Relaxed crystal structures

CsScF3 (P63/mmc), relaxed in r2SCAN+rVV10:
{"group": "P6_3/mmc", "cell": {"a": 6.414, "c": 5.142}, "sites": [["Cs", "2c", "1/3", "2/3", 0.25], ["Sc", "2a", 0, 0, 0], ["F", "6h", 0.8449, 0.6898, 0.25]]}

CsScH3 (P63/mmc), relaxed in r2SCAN+rVV10:
{"group": "P6_3/mmc", "cell": {"a": 6.606, "c": 5.442}, "sites": [["Cs", "2c", "1/3", "2/3", 0.25], ["Sc", "2a", 0, 0, 0], ["H", "6h", 0.8631, 0.7262, 0.25]]}

NaScF3 (Cmcm), relaxed in r2SCAN+rVV10:
{"group": "Cmcm", "cell": {"a": 3.419, "b": 10.607, "c": 7.03}, "sites": [["Na", "4c", 0, 0.2516, 0.25], ["Sc", "4a", 0, 0, 0], ["F", "4c", 0, 0.8869, 0.25], ["F", "8f", 0, 0.6219, 0.4625]]}

NaCaF3 (Cmcm), no spin, relaxed in r2SCAN+rVV10:
{"group": "Cmcm", "cell": {"a": 3.277, "b": 10.392, "c": 7.997}, "sites": [["Na", "4c", 0, 0.2534, 0.25], ["Ca", "4a", 0, 0, 0], ["F", "4c", 0, 0.9057, 0.25], ["F", "8f", 0, 0.6359, 0.4271]]}

ScThS3 (Cmcm), relaxed in r2SCAN+rVV10:
{"group": "Cmcm", "cell": {"a": 3.813, "b": 12.186, "c": 9.149}, "sites": [["Th", "4c", 0, 0.2469, 0.25], ["Sc", "4a", 0, 0, 0], ["S", "4c", 0, 0.9165, 0.25], ["S", "8f", 0, 0.6402, 0.4391]]}

ScNiSi3 (Cmmm), relaxed in r2SCAN+rVV10:
{"group": "Cmmm", "cell": {"a": 3.833, "b": 20.558, "c": 3.806}, "sites": [["Sc", "4j", 0, 0.3303, 0.5], ["Ni", "4i", 0, 0.1124, 0], ["Si", "4j", 0, 0.057, 0.5], ["Si", "4i", 0, 0.2183, 0], ["Si", "4i", 0, 0.4427, 0]]}
